Relaxed structures: amorphous Si55Al45 oxynitride with 20% N

A learned potential made each cell by melting and quenching, and DFT then relaxed it at 0 K.

A cell of the glass, with its volume free (Al17N13O50Si22), relaxed in r2SCAN+rVV10:
102
Lattice="10.9423 0 0 0 10.9423 0 0 0 10.9423" pbc="T T T"
Si 4.587 9.026 0.001
Al 6.604 4.53 0.135
O 4.06 7.518 0.102
O 0.663 3.162 0.196
Si 9.536 0.048 0.284
Al 10.768 8.355 0.259
O 4.682 1.327 0.647
O 2.138 5.451 0.721
O 3.473 9.975 0.747
N 4.919 4.173 0.766
O 5.996 9.171 0.859
O 1.312 7.761 0.995
N 9.666 9.465 1.118
O 9.877 1.297 1.224
Si 1.066 4.149 1.312
N 7.804 5.202 1.338
Si 9.349 5.893 1.266
Al 6.784 10.791 1.519
Si 3.955 0.29 1.667
Al 3.577 4.77 1.722
O 7.291 1.407 1.931
N 10.824 5.276 1.975
Al 1.586 6.552 2.321
N 2.283 3.662 2.382
O 2.75 0.933 2.472
Al 8.842 1.784 2.549
Si 9.108 8.841 2.611
O 5.183 10.642 2.584
Si 7.366 6.103 2.741
O 3.354 6.265 2.724
N 8.949 7.002 2.655
O 5.978 7.01 2.756
Al 5.847 8.88 2.803
N 7.574 9.569 2.96
Si 2.314 2.263 3.335
O 9.032 3.26 3.44
O 10.337 8.962 3.683
Al 10.253 5.895 3.756
O 9.28 0.663 3.871
O 0.868 2.051 3.914
O 0.931 6.637 3.973
Al 4.505 6.612 4.021
O 7.248 5.33 4.11
O 4.783 8.5 4.218
O 3.483 2.443 4.468
Al 8.005 10.56 4.519
Al 10.64 1.251 4.868
Si 9.11 3.529 5.036
O 4.776 5.029 4.971
O 9.71 5.041 5.141
O 6.88 0.604 5.313
Si 10.361 9.309 5.324
Al 6.452 4.702 5.501
N 3.377 6.985 5.575
Al 1.486 7.165 5.607
O 8.786 9.461 5.611
N 0.363 10.705 5.602
O 7.506 3.236 5.71
Si 3.969 8.573 5.668
O 2.591 9.4 5.723
O 9.932 2.463 5.887
Si 3.699 2.229 6.063
O 0.115 8.07 6.112
Al 3.37 5.196 6.193
Si 6.834 1.752 6.41
O 5.285 2.25 6.4
O 2.877 0.889 6.501
Si 1.778 10.632 6.478
O 1.62 5.765 6.752
O 4.943 9.134 6.799
N 3.145 3.551 6.972
O 6.69 5.55 6.952
N 7.405 1.336 7.934
O 1.368 10.235 8.02
O 9.565 10.569 7.967
Si 5.656 8.916 8.231
O 7.121 9.537 8.162
Si 1.329 5.848 8.359
Si 6.948 6.255 8.354
O 8.367 7.081 8.426
O 5.75 7.345 8.527
Si 8.037 10.803 8.523
Si 2.578 3.17 8.555
O 10.674 5.894 8.57
O 1.334 2.162 8.678
Si 10.884 10.093 8.763
O 2.041 4.616 9.094
O 2.03 7.113 9.074
Si 9.784 7.114 9.128
N 10.593 8.567 9.412
O 4.785 9.574 9.432
O 3.827 2.728 9.538
Al 7.854 2.055 9.586
O 9.385 2.783 9.612
O 6.932 5.291 9.598
Al 0.034 2.203 9.846
O 10.861 0.215 10.109
N 8.103 0.217 10.266
O 6.469 2.821 10.352
Al 2.475 6.98 10.72
Si 4.852 2.737 10.795
O 9.743 6.765 10.858

A cell of the glass, with its volume free (Al18N12O51Si21), relaxed in r2SCAN+rVV10:
102
Lattice="10.5457 0 0 0 10.5457 0 0 0 10.5457" pbc="T T T"
O 0.909 5.292 0.185
O 7.605 5.872 0.245
Si 5.928 9.045 0.338
N 7.59 8.92 0.36
O 9.725 10.433 0.485
Al 6.767 1.883 0.563
Si 2.188 6.019 0.809
O 1.732 9.151 0.846
O 3.727 5.442 0.863
O 5.509 10.532 0.881
Si 1.715 2.304 1.137
O 5.124 2.463 1.222
O 5.283 7.825 1.437
N 2.585 0.955 1.641
O 0.095 2.272 1.749
Al 8.546 8.201 1.722
Al 4.357 0.949 1.774
Al 4.408 4.055 1.782
Si 7.395 5.472 1.829
O 9.865 7.057 1.813
O 2.387 3.612 1.934
O 5.929 4.906 1.96
Al 9.699 0.562 2.076
O 7.825 1.572 2.108
Si 1.902 10.056 2.189
O 8.575 4.507 2.264
N 1.923 6.683 2.386
Al 9.872 3.527 2.789
N 7.404 6.979 2.829
Si 0.308 6.411 2.901
O 8.523 9.627 2.881
O 0.479 10.305 2.896
Si 5.761 7.593 3.017
N 3.056 9.223 3.177
O 0.468 4.777 3.303
O 4.075 3.746 3.544
Si 2.942 7.554 3.468
O 4.667 1 3.596
O 5.947 9.177 3.644
Si 7.722 2.006 3.736
Al 2.187 3.906 3.781
N 4.506 6.922 3.895
O 9.194 2.544 4.041
O 6.448 2.956 4.062
Si 7.481 9.677 4.151
O 1.794 2.273 4.324
Si 4.897 2.545 4.269
O 10.25 7.107 4.304
Al 8.436 6.929 4.459
Al 4.073 9.96 4.535
N 7.47 0.68 4.802
O 2.299 7.293 4.976
O 7.867 8.456 5.151
O 2.31 4.588 5.436
O 8.015 5.635 5.477
O 2.848 0.198 5.7
Si 2.503 1.803 5.665
Al 4.108 7.045 5.731
N 4.175 2.358 5.76
Al 0.684 7.636 5.845
O 4.268 8.819 6.062
Si 7.462 0.973 6.542
O 5.569 5.734 6.526
O 9.811 8.517 6.666
Si 1.877 5.25 6.823
O 0.604 6.169 6.784
Si 7.3 5.806 6.904
O 1.512 8.815 6.906
O 1.611 2.174 7.01
O 8.903 1.629 7.057
O 7.039 10.083 7.066
O 3.344 6.135 7.235
Al 8.088 8.72 7.15
Al 3.036 9.656 7.195
N 6.549 2.189 7.275
Si 4.914 2.259 7.282
O 7.361 7.251 7.557
Al 10.518 1.754 7.762
Si 4.679 5.286 7.858
O 4.268 3.692 7.964
Si 0.116 9.189 7.965
O 3.894 1.329 8.148
N 7.651 4.69 8.091
O 0.484 0.197 8.167
O 1.787 4.345 8.178
Al 8 2.875 8.389
Al 2.689 2.63 8.532
O 8.978 9.415 8.65
O 9.858 3.08 8.813
O 2.953 9.493 8.93
O 0.603 8.254 9.226
N 5.361 5.628 9.326
Al 0.662 4.011 9.552
Si 6.925 4.971 9.596
O 5.163 8.373 9.671
O 7.641 0.95 9.836
Si 2.009 8.665 9.902
N 1.743 2.613 10.045
O 7.098 3.351 10.08
Si 8.49 10.098 10.059
O 2.759 7.183 10.25
Al 4.59 6.865 10.423

A cell of the glass, with its volume free (Al17N13O50Si22), relaxed in r2SCAN+rVV10:
102
Lattice="10.6052 0 0 0 10.6052 0 0 0 10.6052" pbc="T T T"
Al 9.551 0.932 0.006
Al 6.538 4.112 0.3
O 9.872 7.191 0.256
O 8.246 5.156 0.5
O 3.741 9.588 0.485
Al 2.473 0.577 0.673
O 6.71 2.415 0.727
O 0.611 1.163 0.812
Si 0.704 7.584 0.926
N 0.54 3.856 1.362
O 8.507 0.562 1.5
O 1.672 6.389 1.473
Al 9.114 9.41 1.596
Al 9.315 4.402 1.665
O 5.82 4.818 1.725
O 2.562 2.098 1.887
Si 7.48 1.864 2.023
Si 0.894 2.292 1.965
O 2.169 10.194 2.06
O 5.529 8.833 2.168
Si 4.026 9.524 2.166
N 0.245 8.491 2.339
Si 1.091 5.152 2.374
O 4.407 0.489 2.536
N 8.56 3.076 2.507
O 10.105 5.776 2.53
N 8.179 8.196 2.615
Si 3.711 1.811 3.106
Si 5.099 4.733 3.132
Si 1.542 9.299 3.25
O 6.641 1.425 3.277
O 4.073 5.997 3.302
Al 9.64 7.351 3.304
Si 6.671 8.541 3.278
O 0.183 2.01 3.373
N 3.199 8.572 3.428
N 4.367 3.252 3.605
O 1.838 4.573 3.648
Si 9.407 2.784 3.941
Si 4.134 7.324 4.229
O 6.919 9.795 4.323
O 0.855 10.23 4.337
O 2.733 1.587 4.407
O 10.027 4.19 4.471
O 6.033 4.805 4.522
N 5.881 7.573 4.549
Al 7.029 0.897 4.938
Al 2.401 3.392 4.85
O 10.031 6.88 4.92
N 8.395 2.172 5.116
Al 5.284 3.252 5.342
O 5.231 1.365 5.544
Al 1.865 0.456 5.576
Si 9.828 5.416 5.559
Al 6.743 6.143 5.659
O 1.093 2.583 5.891
O 3.66 4.201 5.946
N 3.525 7.086 5.863
Al 6.449 9.028 5.88
N 8.241 5.121 6.053
O 2.096 9.399 6.213
Si 8.04 3.389 6.273
O 4.725 9.563 6.401
O 7.242 10.528 6.554
O 0.4 4.967 6.66
Si 3.891 5.664 6.727
O 7.413 7.72 6.652
Si 3.332 8.59 6.743
N 6.448 3.207 6.799
Si 4.588 0.66 6.925
N 2.958 1.085 7.068
Si 0.329 3.38 7.09
O 5.537 5.733 7.054
N 9.315 3.023 7.454
Al 6.179 4.376 8.116
Si 8.177 8.009 8.112
O 9.748 8.409 8.06
O 3.204 5.534 8.16
Al 7.031 0.126 8.299
O 5.407 0.746 8.295
O 3.392 8.46 8.322
O 1.217 2.871 8.441
Si 2.042 1.297 8.459
O 0.801 0.224 8.64
Si 8.645 2.716 8.942
O 8.101 6.569 8.919
O 7.279 9.107 8.867
O 8.234 1.124 9.179
O 7.448 3.786 9.233
Al 0.158 9.274 9.156
O 10.39 5.124 9.47
O 5.197 4.572 9.624
Si 3.665 5.29 9.725
O 2.863 1.349 9.819
Al 0.868 3.866 10.049
Si 9.158 5.996 9.99
Al 3.299 8.263 10.003
O 9.753 2.694 10.146
O 2.55 4.322 10.308
O 1.437 8.371 10.254
O 3.861 6.707 10.439
O 9.75 9.766 10.543

A cell of the glass, with its volume free (Al18N12O49Si20), relaxed in r2SCAN+rVV10:
99
Lattice="10.6891 0 0 0 10.6891 0 0 0 10.6891" pbc="T T T"
O 9.793 2.225 0.042
O 7.737 4.78 0.204
O 6.745 10.035 0.439
Si 4.781 7.002 0.52
O 6.433 7.303 0.521
O 10.589 4.662 0.587
Al 10.214 6.358 0.599
Al 3.603 1.941 0.843
N 0.757 7.696 0.839
Al 9.909 0.799 0.899
O 4.629 5.43 0.935
O 4.971 2.844 1.293
N 3.926 8.069 1.502
O 2.157 2.644 1.592
Al 8.264 4.573 1.809
O 8.725 6.32 1.814
Si 7.337 7.262 1.865
Si 7.311 10.11 1.945
Si 5.079 4.299 1.966
Al 2.185 7.587 2.004
O 3.267 0.572 2.196
N 8.492 0.637 2.266
O 0.484 0.735 2.336
N 8.114 8.685 2.386
Al 3.923 9.595 2.411
O 6.627 4.481 2.579
Si 1.914 1.5 2.676
O 9.171 3.465 2.705
O 2.013 6.044 2.797
O 5.828 10.133 2.924
O 6.232 7.071 3.012
Al 9.949 0.145 3.446
Al 8.298 2.207 3.382
O 2.525 8.953 3.418
N 4.33 4.515 3.491
Si 2.886 5.295 3.905
Si 8.676 8.505 4.023
O 10.061 9.307 4.138
O 1.819 1.82 4.273
O 6.919 2.678 4.321
Al 5.975 4.252 4.385
Al 5.27 6.956 4.402
O 9.408 1.356 4.593
Si 6.011 9.88 4.625
O 8.953 7.057 4.662
O 3.512 6.638 4.775
O 1.91 4.388 4.869
O 4.847 8.718 4.899
O 7.469 9.241 4.885
Al 2.932 8.347 5.014
O 6.366 5.89 5.23
O 5.802 0.527 5.4
Si 1.74 2.918 5.528
Al 6.432 2.09 5.935
Si 9.356 6.486 6.123
Si 9.618 1.36 6.232
N 5.47 3.749 6.153
O 8.878 4.961 6.169
N 0.203 2.602 6.527
O 0.252 6.482 6.476
N 1.931 8.61 6.478
O 10.159 10.634 6.703
N 2.832 2.622 6.801
N 8.191 2.107 6.874
Al 6.068 5.379 6.89
Al 9.34 3.641 7.135
Si 4.398 3.086 7.287
O 4.788 6.638 7.303
O 8.752 7.467 7.298
Al 0.834 9.815 7.35
Si 1.303 7.324 7.391
O 5.43 1.798 7.64
Al 1.489 2.216 7.977
O 2.245 6.144 7.978
O 1.693 0.438 8.258
O 7.08 5.234 8.273
O 3.923 9.706 8.297
Al 7.065 1.639 8.399
O 4.17 4.299 8.438
Al 4.799 8.211 8.433
Si 3.775 5.887 8.476
N 0.377 8.392 8.604
O 6.361 8.764 8.666
Si 9.414 7.691 8.775
O 9.296 3.924 8.903
O 7.796 0.234 8.951
Si 2.98 10.571 9.232
O 1.105 3.208 9.306
Si 7.648 4.281 9.426
O 6.919 2.882 9.511
O 9.694 6.381 9.608
Si 7.316 9.575 9.626
N 4.155 6.997 9.652
O 8.604 8.623 9.798
O 3.553 1.181 9.981
Si 10.47 3.542 10.151
O 2.256 9.595 10.298
Si 0.769 8.929 10.387
O 10.473 10.173 10.675

A cell of the glass, with its volume free (Al16N12O48Si21), relaxed in r2SCAN+rVV10:
97
Lattice="10.9846 0 0 0 10.9846 0 0 0 10.9846" pbc="T T T"
Si 3.46 0.98 0.038
O 0.123 9.453 0.255
O 5.032 0.904 0.356
O 9.821 3.26 0.742
N 2.964 4.344 0.737
Al 0.389 7.78 0.699
O 9.516 0.628 0.831
O 7.971 4.965 1.017
O 2.452 0.76 1.219
O 9.9 6.864 1.174
O 0.706 4.941 1.35
O 5.329 5.509 1.426
Si 10.444 10.42 1.354
Al 9.804 4.833 1.521
O 3.15 6.895 1.738
O 7.447 7.65 1.719
Si 3.808 5.403 1.83
Al 6.864 6.025 1.956
Si 1.883 3.976 2.167
Si 8.933 7.778 2.22
O 9.495 9.354 2.223
O 1.003 8.049 2.423
O 0.432 10.7 2.702
Al 1.796 0.955 2.82
O 3.367 9.141 2.82
N 1.077 2.662 2.888
Si 2.539 7.75 2.965
N 3.114 4.654 3.198
N 10.053 4.652 3.398
Al 10.81 8.982 3.614
O 3.446 0.598 3.738
O 6.983 5.998 3.672
N 9.604 7.494 3.768
Si 4.113 10.043 3.901
Si 10.767 3.149 3.983
O 5.681 10.096 3.953
O 9.828 1.845 4.253
Si 10.193 6.042 4.306
O 2.569 7.152 4.449
O 8.475 10.71 4.754
O 7.857 3.744 4.889
Al 3.8 4.394 4.875
Si 6.91 5.095 4.958
O 5.801 1.553 5.058
O 0.797 9.055 5.056
Al 6.764 10.874 5.117
Al 4.034 1.43 5.264
O 3.066 2.818 5.318
N 5.52 4.175 5.289
O 1.546 0.545 5.419
O 0.348 3.505 5.439
O 3.45 9.655 5.38
Si 9.152 1.01 5.497
O 0.145 6.185 5.558
Si 6.742 2.838 5.75
Si 1.908 9.925 5.798
Al 1.772 6.621 5.96
Al 1.776 3.486 6.307
N 7.906 1.67 6.423
N 2.774 5.098 6.396
O 7.407 5.877 6.356
O 6.234 10.28 6.641
O 10.272 0.614 6.668
Si 0.856 0.728 6.937
O 4.024 0.97 7.035
O 6.809 3.545 7.462
N 1.653 10.248 7.486
O 1.804 7.352 7.579
N 1.412 2.186 7.713
Si 6.761 5.218 7.705
O 5.229 5.767 7.75
Si 5.221 10.874 7.673
Si 3.754 5.104 7.805
Al 8.22 2.508 8.032
O 9.786 3.266 7.989
O 4.302 9.635 8.179
O 3.958 3.53 8.252
Al 3.192 1.901 8.418
Si 2.789 9.835 8.708
O 5.781 0.893 8.794
Si 0.126 2.867 8.78
O 7.488 5.312 9.139
Si 2.18 7.106 9.13
N 3.105 5.672 9.315
O 0.801 4.093 9.513
O 2.908 0.221 9.599
O 2.561 8.585 9.692
O 10.686 1.66 9.799
N 7.965 2.321 10.019
O 3.242 2.372 10.163
Al 3.999 3.996 10.194
Al 6.152 1.745 10.256
O 5.701 3.521 10.444
O 1.048 6.776 10.364
Al 7.382 4.198 10.489
Al 1.546 5.06 10.701
Si 9.471 1.972 10.872
